Relaxed point defects in K2PdSe2 (C2/m)

Each is one defect in a periodic cell, named by the atoms that it adds and removes. Nearby atoms may have rearranged, and its site needn't be the most stable one. Unless it was free, the lattice is the bulk crystal's, which may come from another functional.

One Pd vacancy (K20Pd9Se20, charge -2), relaxed in r2SCAN+rVV10:
49
Lattice="-11.7666 0 0.4205 -4.4898 9.4291 -6.1905 -4.4898 -9.4291 -6.1905" pbc="T T T"
Se -13.857 0.004 -10.883
K -11.063 -1.818 -10.736
K -11.064 1.827 -10.732
Se -19.665 -2.157 -10.523
Se -19.667 2.169 -10.519
K -17.261 0.007 -10.355
K -8.165 -5.479 -7.893
K -8.164 5.485 -7.893
K -8.114 -1.851 -7.808
K -8.111 1.858 -7.805
K -14.022 -3.784 -7.592
K -14.035 0.001 -7.599
K -14.02 3.782 -7.592
Se -5.487 -3.682 -7.482
Se -5.506 0.004 -7.526
Se -5.485 3.689 -7.482
Se -11.396 -5.665 -7.258
Se -11.356 -1.882 -7.303
Se -11.353 1.886 -7.302
Se -11.395 5.667 -7.257
Pd -10.369 -7.543 -5.982
Pd -10.37 -3.765 -5.983
Pd -10.37 0.002 -5.983
Pd -10.368 3.77 -5.981
Pd -10.369 7.549 -5.981
Pd -16.255 -5.535 -5.77
Pd -16.255 -1.839 -5.771
Pd -16.254 1.847 -5.772
Pd -16.252 5.544 -5.771
Se -9.344 -5.662 -4.705
Se -9.386 -1.88 -4.662
Se -9.385 1.885 -4.662
Se -9.343 5.669 -4.704
Se -15.255 -3.68 -4.48
Se -15.254 3.69 -4.481
K -6.72 -3.778 -4.369
Se -15.236 0.004 -4.437
K -6.705 0.004 -4.363
K -6.719 3.786 -4.37
K -12.628 -1.848 -4.16
K -12.627 1.86 -4.157
K -12.576 -5.475 -4.071
K -12.575 5.488 -4.069
K -3.477 0.002 -1.607
Se -1.072 -2.161 -1.445
Se -1.076 2.168 -1.442
K -9.674 -1.824 -1.232
K -9.679 1.819 -1.227
Se -6.881 0.001 -1.08

One Pd vacancy (K20Pd9Se20, charge -1, atomic moments summing to 0.7 μB), relaxed in r2SCAN+rVV10:
49
Lattice="-11.7666 0 0.4205 -4.4898 9.4291 -6.1905 -4.4898 -9.4291 -6.1905" pbc="T T T"
Se -13.85 0.004 -10.89
K -11.108 -1.83 -10.694
K -11.109 1.841 -10.69
Se -19.657 -2.116 -10.505
Se -19.661 2.132 -10.503
K -17.184 0.01 -10.342
K -8.191 -5.498 -7.886
K -8.19 5.498 -7.889
K -8.097 -1.857 -7.756
K -8.094 1.867 -7.754
K -14.006 -3.775 -7.609
K -14.015 0.001 -7.609
K -14.004 3.773 -7.609
Se -5.475 -3.739 -7.467
Se -5.487 0.005 -7.507
Se -5.471 3.749 -7.462
Se -11.402 -5.664 -7.252
Se -11.346 -1.883 -7.305
Se -11.344 1.886 -7.305
Se -11.4 5.666 -7.251
Pd -10.37 -7.541 -5.982
Pd -10.371 -3.767 -5.983
Pd -10.37 0.002 -5.983
Pd -10.368 3.77 -5.981
Pd -10.369 7.547 -5.981
Pd -16.257 -5.645 -5.775
Pd -16.255 -1.87 -5.772
Pd -16.252 1.877 -5.77
Pd -16.25 5.653 -5.768
Se -9.34 -5.661 -4.711
Se -9.396 -1.882 -4.659
Se -9.394 1.886 -4.658
Se -9.338 5.668 -4.711
Se -15.27 -3.741 -4.5
Se -15.253 0.003 -4.455
Se -15.266 3.747 -4.496
K -6.736 -3.768 -4.354
K -6.724 0.005 -4.353
K -6.735 3.778 -4.354
K -12.646 -1.86 -4.208
K -12.642 1.866 -4.207
K -12.551 -5.492 -4.074
K -12.549 5.506 -4.077
K -3.554 -0.001 -1.62
Se -1.079 -2.123 -1.461
Se -1.083 2.125 -1.459
K -9.629 -1.835 -1.275
K -9.632 1.833 -1.269
Se -6.889 0.001 -1.073

One interstitial Pd atom (K20Pd11Se20, charge +2), relaxed in r2SCAN+rVV10:
51
Lattice="-11.7666 0 0.4205 -4.4898 9.4291 -6.1905 -4.4898 -9.4291 -6.1905" pbc="T T T"
Pd -9.036 0.08 -12.196
Se -14.091 -0.129 -10.925
K -11.609 1.802 -10.847
Se -8.334 2.037 -10.7
K -11.223 -1.852 -10.559
Se -19.719 -1.842 -10.609
K -17.226 0.146 -10.329
Pd -9.67 3.772 -9.198
K -8.206 -5.667 -7.862
K -8.119 -1.86 -7.819
Se -11 2.046 -7.696
Se -11.008 5.506 -7.696
K -14.061 -3.705 -7.636
K -13.888 0.122 -7.636
K -13.836 3.761 -7.633
Se -5.492 -3.799 -7.453
K -7.733 1.799 -7.546
K -7.731 5.732 -7.544
Se -11.475 -5.653 -7.261
Se -11.385 -1.837 -7.348
Se -17.011 3.765 -7.082
Se -17.027 -0.132 -7.036
Pd -10.302 0.091 -6.187
Pd -10.306 7.456 -6.191
Pd -4.585 -5.661 -6.088
Pd -10.268 3.777 -6.116
Pd -10.506 -7.577 -6.002
Pd -10.498 -3.733 -5.998
Pd -4.548 -1.981 -6.01
Pd -16.112 1.846 -5.769
Pd -16.11 5.688 -5.772
Se -9.359 1.916 -4.752
Se -9.36 5.641 -4.751
Se -9.599 -5.656 -4.688
K -7.116 -3.68 -4.656
Se -9.591 -1.75 -4.733
Se -3.845 -3.935 -4.51
Se -15.136 3.768 -4.508
Se -15.234 -0.056 -4.42
K -6.736 -0.024 -4.372
K -6.64 3.779 -4.332
K -12.773 -5.651 -4.136
K -12.729 -2.007 -4.137
K -12.554 1.815 -4.142
K -12.553 5.729 -4.14
K -3.63 -0.043 -1.631
K -9.395 -2.032 -1.442
K -9.572 1.814 -1.45
Se -0.999 1.897 -1.258
Se -6.902 -0.047 -1.161
Se -12.531 -1.765 -0.846

One interstitial Pd atom (K20Pd11Se20, charge +1, atomic moments summing to 0.9 μB), relaxed in r2SCAN+rVV10:
51
Lattice="-11.7666 0 0.4205 -4.4898 9.4291 -6.1905 -4.4898 -9.4291 -6.1905" pbc="T T T"
Pd -9.006 0.058 -12.252
Se -14.048 -0.086 -10.907
K -11.542 1.808 -10.797
Se -8.27 1.998 -10.782
Se -19.714 -1.853 -10.622
K -11.217 -1.836 -10.565
K -17.209 0.127 -10.346
Pd -9.671 3.771 -9.195
K -8.184 -5.664 -7.843
K -8.126 -1.845 -7.815
K -14.067 -3.722 -7.611
K -13.9 0.114 -7.622
K -7.801 1.801 -7.587
Se -11.067 1.995 -7.605
K -13.849 3.764 -7.626
Se -11.073 5.545 -7.608
K -7.797 5.729 -7.588
Se -5.496 -3.781 -7.469
Se -11.462 -5.657 -7.281
Se -11.395 -1.854 -7.335
Se -17.062 -0.087 -7.06
Se -17.047 3.769 -7.083
Pd -4.609 -5.658 -6.095
Pd -4.515 -1.952 -6.067
Pd -10.338 0.06 -6.126
Pd -10.244 3.773 -6.104
Pd -10.332 7.48 -6.137
Pd -10.484 -7.567 -6.008
Pd -10.481 -3.749 -6.004
Pd -16.134 1.862 -5.768
Pd -16.132 5.679 -5.767
Se -9.568 -5.659 -4.691
Se -9.554 -1.801 -4.712
Se -9.355 1.895 -4.731
Se -9.355 5.654 -4.732
Se -3.781 -3.885 -4.591
K -7.051 -3.692 -4.609
Se -15.151 3.77 -4.493
Se -15.223 -0.037 -4.439
K -6.726 -0.044 -4.378
K -6.663 3.779 -4.354
K -12.713 -1.998 -4.153
K -12.549 1.836 -4.167
K -12.549 5.714 -4.167
K -12.765 -5.652 -4.147
K -3.634 -0.055 -1.631
K -9.41 -2.011 -1.428
K -9.575 1.829 -1.419
Se -1.004 1.886 -1.274
Se -6.903 -0.036 -1.151
Se -12.57 -1.805 -0.867

Se in place of one K atom (K19Pd10Se21, charge +1), relaxed in r2SCAN+rVV10:
50
Lattice="-11.7666 0 0.4205 -4.4898 9.4291 -6.1905 -4.4898 -9.4291 -6.1905" pbc="T T T"
Se -8.115 -1.863 -11.111
Se -8.092 1.829 -11.101
K -11.313 -1.862 -10.568
Se -14.365 -0.002 -10.643
K -11.303 1.856 -10.564
Se -16.71 0.073 -9.623
K -8.102 -1.887 -7.874
K -8.106 1.859 -7.864
K -8.106 -5.62 -7.848
K -8.1 5.596 -7.841
K -13.95 -3.857 -7.621
K -13.956 3.845 -7.618
K -13.812 -0.001 -7.448
Se -11.293 -5.702 -7.319
Se -11.308 -1.916 -7.305
Se -11.31 1.909 -7.3
Se -11.288 5.692 -7.321
Se -17.051 -0.001 -7.2
Se -17.201 -3.789 -7.124
Se -17.211 3.756 -7.131
Pd -4.514 -5.68 -6.203
Pd -4.542 5.662 -6.217
Pd -10.434 -7.577 -5.962
Pd -10.342 -3.799 -6.008
Pd -10.341 -0.003 -6.01
Pd -10.346 3.791 -6.002
Pd -10.43 7.571 -5.962
Pd -16.178 -1.914 -5.891
Pd -16.18 1.899 -5.881
Se -9.406 -5.69 -4.693
Se -9.349 -1.895 -4.723
Se -9.359 1.889 -4.711
Se -9.411 5.684 -4.689
Se -15.281 -3.77 -4.525
Se -15.246 -0.007 -4.524
Se -15.288 3.772 -4.526
K -6.752 -3.811 -4.412
K -6.733 0.006 -4.364
K -6.758 3.806 -4.416
K -12.651 -5.935 -4.173
K -12.575 -1.956 -4.15
K -12.644 6.01 -4.163
K -12.584 1.993 -4.144
K -3.661 -0.004 -1.699
K -9.543 -1.848 -1.358
K -9.537 1.824 -1.355
Se -1.073 -1.904 -1.311
Se -1.06 1.897 -1.299
Se -6.878 -0.007 -1.135
Pd -0.127 -0.01 -0.017

Se in place of one K atom (K19Pd10Se21, charge -1), loosely relaxed in r2SCAN+rVV10:
50
Lattice="-11.7666 0 0.4205 -4.4898 9.4291 -6.1905 -4.4898 -9.4291 -6.1905" pbc="T T T"
Se -13.803 -0.017 -10.966
K -11.258 -1.91 -10.623
K -11.274 1.89 -10.608
Se -17.57 0.014 -9.012
K -8.156 -1.884 -7.938
K -8.178 1.852 -7.922
K -8.091 5.588 -7.859
K -8.098 -5.624 -7.835
K -14.219 -0.003 -7.776
K -13.974 -3.854 -7.632
K -13.986 3.84 -7.604
Se -5.454 3.674 -7.514
Se -11.347 -5.685 -7.317
Se -11.398 -1.884 -7.329
Se -11.42 1.859 -7.318
Se -11.337 5.658 -7.341
Se -17.207 -3.713 -7.112
Se -5.572 -0.012 -7.087
Pd -10.295 7.53 -6.051
Pd -10.304 -7.553 -6.029
Pd -10.378 -3.782 -6.032
Pd -10.385 -0.009 -6.032
Pd -10.385 3.76 -6.038
Pd -16.296 -5.682 -5.855
Pd -16.299 5.649 -5.854
Pd -16.171 -1.94 -5.709
Pd -16.177 1.909 -5.69
Se -9.363 -1.89 -4.752
Se -9.363 -5.632 -4.719
Se -9.382 1.875 -4.737
Se -9.349 5.613 -4.748
Se -15.395 -7.594 -4.587
Se -15.382 7.559 -4.6
Se -15.184 -3.907 -4.509
Se -15.197 3.884 -4.485
K -6.703 -3.776 -4.428
Se -15.211 -0.019 -4.401
K -6.711 3.755 -4.41
K -12.603 -1.993 -4.227
K -6.789 -0.002 -4.212
K -12.616 1.983 -4.213
K -12.561 -6.239 -4.121
K -12.539 6.249 -4.13
K -3.593 -0.02 -1.626
K -9.499 -1.846 -1.393
K -9.507 1.816 -1.375
Se -1.037 1.907 -1.409
Se -6.83 -0.007 -1.072
Se -12.79 -1.944 -1.003
Pd -0.121 -0.017 -0.12

K in place of one Se atom (K21Pd10Se19, charge +1), relaxed in r2SCAN+rVV10:
50
Lattice="-11.7666 0 0.4205 -4.4898 9.4291 -6.1905 -4.4898 -9.4291 -6.1905" pbc="T T T"
Pd -8.991 -0.005 -12.332
Se -19.683 -1.912 -10.705
Se -19.745 1.917 -10.669
K -10.951 -2.29 -10.493
K -17.245 0.044 -10.513
K -11.07 2.149 -10.511
K -13.801 -0.328 -9.871
K -8.131 -5.668 -7.822
K -8.06 -1.854 -7.817
K -8.062 1.853 -7.805
K -8.13 5.663 -7.833
K -14.02 -3.831 -7.619
K -14.033 3.789 -7.642
Se -5.462 3.758 -7.507
Se -11.39 -5.65 -7.356
Se -11.383 5.596 -7.381
Se -11.374 -1.898 -7.321
Se -11.332 1.933 -7.294
Se -17.046 -0.002 -7.224
Se -17.218 -3.763 -7.108
K -13.797 0.068 -6.836
Pd -4.493 1.875 -6.189
Pd -10.473 7.617 -6.178
Pd -10.433 -7.634 -6.11
Pd -10.389 -3.843 -6.026
Pd -10.405 0.003 -6.011
Pd -10.365 3.839 -5.999
Pd -16.255 -5.646 -5.793
Pd -16.243 -1.881 -5.786
Pd -16.216 5.637 -5.808
Se -9.389 -5.773 -4.725
Se -9.434 -1.919 -4.732
Se -3.651 -0.005 -4.73
Se -9.431 1.903 -4.702
Se -9.37 5.81 -4.727
Se -15.29 -3.766 -4.486
Se -15.289 3.76 -4.476
K -6.786 -3.723 -4.435
K -6.827 -0.021 -4.447
K -6.79 3.678 -4.413
K -12.615 -5.657 -4.198
K -12.603 5.651 -4.222
K -12.629 -1.946 -4.073
K -12.624 1.952 -4.043
K -3.642 -0.015 -1.574
K -9.529 -1.908 -1.461
K -9.562 1.89 -1.432
Se -0.999 -1.879 -1.255
Se -6.925 0.02 -1.197
Se -1.028 1.864 -1.239

K in place of one Pd atom (K21Pd9Se20, charge -1), relaxed in r2SCAN+rVV10:
50
Lattice="-11.7666 0 0.4205 -4.4898 9.4291 -6.1905 -4.4898 -9.4291 -6.1905" pbc="T T T"
Se -13.809 0.005 -10.92
Se -7.871 -2.31 -10.832
Se -7.867 2.316 -10.834
K -11.178 -2.051 -10.619
K -11.175 2.062 -10.623
K -17.188 0.004 -10.314
K -8.202 -5.376 -7.93
K -8.203 5.378 -7.926
K -8.107 1.82 -7.751
K -8.112 -1.816 -7.748
K -14.019 -3.712 -7.582
K -14.041 0.001 -7.621
K -14.017 3.708 -7.586
Se -5.482 -3.647 -7.476
Se -5.505 0 -7.526
Se -5.48 3.652 -7.48
Se -11.384 -5.63 -7.256
Se -11.355 -1.868 -7.3
Se -11.35 1.872 -7.305
Se -11.387 5.635 -7.252
Pd -4.489 -5.483 -6.191
Pd -4.488 -1.82 -6.188
Pd -4.49 5.488 -6.19
Pd -10.375 -7.528 -5.981
Pd -10.372 -3.742 -5.979
Pd -10.372 0.003 -5.979
Pd -10.371 3.749 -5.98
Pd -10.376 7.535 -5.977
Pd -16.255 1.824 -5.771
Se -9.357 -5.631 -4.708
Se -9.393 -1.866 -4.654
Se -9.387 1.874 -4.659
Se -9.36 5.638 -4.705
Se -15.263 -3.648 -4.48
Se -15.261 3.653 -4.485
K -6.727 -3.709 -4.375
Se -15.239 0.005 -4.432
K -6.724 3.72 -4.378
K -6.702 0.004 -4.337
K -12.636 -1.813 -4.206
K -12.631 1.824 -4.21
K -12.541 -5.374 -4.034
K -12.543 5.384 -4.031
K -3.558 0.004 -1.642
K -9.569 -2.069 -1.342
K -9.565 2.066 -1.346
Se -12.883 -2.309 -1.121
Se -12.878 2.317 -1.127
Se -6.944 0.001 -1.037
K -11.746 0.004 0.404

Pd in place of one K atom (K19Pd11Se20, charge +1), relaxed in r2SCAN+rVV10:
50
Lattice="-11.7666 0 0.4205 -4.4898 9.4291 -6.1905 -4.4898 -9.4291 -6.1905" pbc="T T T"
Se -19.777 -1.834 -10.711
Se -19.75 1.817 -10.728
K -11.216 1.856 -10.562
K -11.237 -1.832 -10.549
Se -14.271 0.007 -10.45
Pd -16.692 -0.002 -10.022
K -8.112 -5.623 -7.882
K -8.052 -1.885 -7.903
K -8.045 1.853 -7.919
K -8.121 5.594 -7.875
K -13.939 3.781 -7.652
K -13.938 -3.789 -7.645
Se -17.049 -0.013 -7.486
K -13.803 0.001 -7.354
Se -11.302 -5.757 -7.26
Se -11.287 -1.923 -7.297
Se -11.278 1.922 -7.309
Se -11.315 5.762 -7.253
Se -17.209 3.799 -7.152
Se -17.208 -3.818 -7.147
Pd -10.312 -3.811 -6.01
Pd -16.209 -1.888 -5.963
Pd -10.316 0.002 -6.023
Pd -16.214 1.872 -5.965
Pd -10.318 3.816 -6.013
Pd -10.446 -7.567 -5.763
Pd -16.264 -5.685 -5.808
Pd -16.274 5.671 -5.808
Pd -10.453 7.574 -5.759
Se -9.264 -5.652 -4.732
Se -9.343 -1.894 -4.732
Se -9.335 1.904 -4.746
Se -9.278 5.657 -4.726
Se -15.283 -3.743 -4.575
K -6.746 0.007 -4.616
Se -15.283 3.731 -4.584
Se -15.33 -0.006 -4.542
K -6.699 -3.773 -4.391
K -6.699 3.79 -4.397
K -12.634 -5.827 -4.181
K -12.611 -1.928 -4.155
K -12.607 1.929 -4.169
K -12.642 5.834 -4.174
K -3.823 -0.004 -1.593
K -9.638 -1.96 -1.452
K -9.626 1.963 -1.471
Se -1.107 -1.883 -1.287
Se -1.085 1.869 -1.301
Se -7.471 0.005 -0.134
Pd -0.07 -0.006 -0.037

One interstitial K atom (K43Pd21Se42, charge +1), relaxed in r2SCAN+rVV10:
106
Lattice="-13.1601 0 6.8213 -4.4898 13.2008 -6.1905 -4.4898 -13.2008 -6.1905" pbc="T T T"
Pd -8.971 0.005 -12.371
K -9.644 3.769 -9.158
K -8.138 -5.657 -7.828
K -8.118 -1.967 -7.802
K -14.032 -0.005 -7.588
K -7.986 1.604 -7.608
K -7.988 5.935 -7.606
Se -5.46 -7.549 -7.499
Se -5.463 -3.794 -7.473
Se -5.559 3.771 -7.485
Se -11.373 -5.666 -7.264
Se -11.367 -1.862 -7.3
Se -11.357 1.876 -7.304
Se -11.357 5.666 -7.304
Se -17.253 0.001 -7.069
Pd -4.492 -9.428 -6.18
Pd -4.482 -5.661 -6.18
Pd -4.52 1.875 -6.205
Pd -4.52 5.669 -6.205
Pd -10.354 -7.536 -5.965
Pd -10.405 -3.748 -5.996
Pd -10.383 0.002 -5.984
Pd -10.372 3.771 -5.977
Pd -10.383 7.54 -5.984
Pd -16.26 -1.885 -5.776
Pd -16.258 1.886 -5.777
Se -9.322 -9.43 -4.682
Se -9.451 -5.596 -4.669
Se -9.402 -1.867 -4.695
Se -9.406 1.889 -4.662
Se -9.407 5.654 -4.66
Se -9.402 9.41 -4.696
K -6.879 -11.57 -4.548
K -6.879 -7.288 -4.547
Se -15.277 -3.771 -4.478
Se -15.264 0 -4.482
Se -15.265 3.772 -4.481
K -6.75 -3.703 -4.369
K -6.749 11.247 -4.371
K -6.727 -0.006 -4.336
K -6.755 3.773 -4.333
K -6.727 7.551 -4.338
K -12.618 -9.428 -4.15
K -12.665 -5.658 -4.151
Se -21.146 -1.86 -4.237
K -12.64 -1.896 -4.157
Se -21.152 1.874 -4.232
K -12.64 9.439 -4.155
K -12.644 1.882 -4.149
K -12.645 5.667 -4.149
K -18.5 -3.773 -3.95
K -18.479 -0.004 -3.955
K -18.488 3.776 -3.945
K -3.628 -3.692 -1.609
K -3.649 0.001 -1.635
K -3.625 3.774 -1.643
K -9.533 -9.43 -1.404
K -9.541 -5.656 -1.396
K -9.527 -1.891 -1.397
K -9.526 1.895 -1.382
K -9.523 5.645 -1.377
K -9.527 9.43 -1.401
Se -0.974 -1.863 -1.283
Se -0.969 1.893 -1.309
K -15.385 -11.32 -1.204
K -15.386 -7.537 -1.203
K -15.389 -3.765 -1.197
K -15.362 -0.002 -1.202
K -15.418 3.773 -1.2
K -15.363 7.545 -1.203
K -15.388 11.306 -1.199
Se -6.877 -3.796 -1.109
Se -6.885 0.008 -1.073
Se -6.842 3.771 -1.066
Se -12.763 -9.429 -0.877
Se -12.763 -5.658 -0.879
Se -12.755 -1.888 -0.881
Se -12.759 1.891 -0.883
Se -12.759 5.653 -0.883
Se -12.754 9.431 -0.88
Se -18.572 -0.069 -0.682
Se -18.573 7.613 -0.682
Pd -5.916 -1.909 0.195
Pd -5.865 1.878 0.226
Pd -11.769 -7.543 0.414
Pd -11.771 -3.772 0.414
Pd -11.773 0.002 0.414
Pd -11.773 3.772 0.416
Pd -11.773 7.541 0.415
Pd -17.62 -1.913 0.649
Pd -17.62 9.457 0.649
Se -4.961 -0.062 1.522
Se -10.776 -5.657 1.709
Se -10.788 -1.886 1.712
Se -10.787 1.89 1.716
Se -10.788 5.654 1.718
Se -16.655 0.009 1.916
Se -16.705 3.772 1.907
Se -16.655 7.535 1.915
Se -16.663 -7.53 1.96
Se -16.658 -3.796 1.955
K -8.175 0.001 2.04
K -13.992 -5.647 2.234
K -14.012 -1.886 2.24
K -14.018 1.9 2.221
K -14.019 5.645 2.223

One K vacancy (K41Pd21Se42, charge -1), relaxed in r2SCAN+rVV10:
104
Lattice="-13.1601 0 6.8213 -4.4898 13.2008 -6.1905 -4.4898 -13.2008 -6.1905" pbc="T T T"
Se -8.072 -1.842 -11.089
Se -8.073 1.844 -11.089
K -8.103 -5.64 -7.815
K -8.089 -1.856 -7.835
K -8.089 1.854 -7.835
K -8.103 5.638 -7.815
K -13.968 -0.001 -7.609
Se -5.478 -7.529 -7.484
Se -5.465 0.001 -7.465
Se -5.478 7.53 -7.483
Se -5.473 -3.788 -7.448
Se -5.473 3.789 -7.448
Se -11.358 -5.654 -7.276
Se -11.339 -1.892 -7.279
Se -11.339 1.891 -7.279
Se -11.358 5.653 -7.276
Se -17.16 -0.002 -7.131
Pd -4.527 -9.451 -6.188
Pd -4.474 -5.678 -6.162
Pd -4.488 -1.886 -6.159
Pd -4.488 1.887 -6.158
Pd -4.475 5.679 -6.161
Pd -4.525 9.452 -6.188
Pd -10.378 -7.542 -5.977
Pd -10.362 -3.775 -5.975
Pd -10.359 0 -5.979
Pd -10.362 3.774 -5.975
Pd -10.378 7.541 -5.977
Pd -16.223 -1.879 -5.809
Pd -16.224 1.876 -5.81
Se -9.396 -9.428 -4.679
Se -9.379 -5.665 -4.676
Se -9.378 -1.887 -4.68
Se -9.378 1.887 -4.68
Se -9.379 5.665 -4.677
Se -9.395 9.428 -4.679
Se -15.262 -3.775 -4.474
Se -15.234 -0.001 -4.542
Se -15.264 3.774 -4.475
K -6.764 -11.317 -4.379
K -6.719 -7.556 -4.371
K -6.733 -3.773 -4.369
K -6.734 0.001 -4.374
K -6.734 3.776 -4.369
K -6.719 7.558 -4.37
K -6.763 11.32 -4.379
K -12.634 -5.665 -4.154
K -12.637 -1.886 -4.168
K -12.637 1.886 -4.168
K -12.635 5.665 -4.154
K -12.636 -9.439 -4.137
K -12.636 9.44 -4.138
K -18.475 -3.38 -3.902
K -18.477 3.383 -3.903
K -3.631 -3.799 -1.61
K -3.626 -0.001 -1.616
K -3.631 3.797 -1.609
K -9.525 -9.446 -1.39
K -9.527 -5.677 -1.391
K -9.537 -1.895 -1.394
K -9.538 1.892 -1.394
K -9.526 5.674 -1.391
K -9.525 9.443 -1.39
Se -1.025 -1.904 -1.334
K -15.484 -0.001 -1.311
Se -1.026 1.905 -1.334
K -15.398 -7.576 -1.172
K -15.412 -3.778 -1.184
K -15.412 3.775 -1.184
K -15.398 7.572 -1.172
K -15.365 -11.381 -1.085
Se -6.887 -3.776 -1.082
Se -6.885 0 -1.091
Se -6.887 3.775 -1.082
K -15.364 11.377 -1.087
Se -12.758 -9.423 -0.882
Se -12.76 -5.655 -0.88
Se -12.77 -1.878 -0.874
Se -12.77 1.876 -0.874
Se -12.759 5.653 -0.879
Se -12.758 9.421 -0.882
Pd -0.089 0.001 -0.026
Pd -5.892 -1.887 0.208
Pd -5.892 1.886 0.209
Pd -11.772 -7.546 0.421
Pd -11.777 -3.771 0.424
Pd -11.774 -0.001 0.43
Pd -11.777 3.769 0.425
Pd -11.771 7.546 0.421
Se -4.903 0 1.496
Se -10.777 -5.654 1.718
Se -10.79 -1.887 1.739
Se -10.79 1.885 1.739
Se -10.777 5.653 1.717
Se -16.638 -7.596 1.929
Se -16.642 0.001 1.939
Se -16.638 7.597 1.929
Se -16.644 -3.794 1.953
K -8.146 0 2.027
Se -16.643 3.796 1.954
K -14.026 -1.892 2.239
K -14.026 1.895 2.24
K -14.018 -5.747 2.256
K -14.017 5.75 2.256
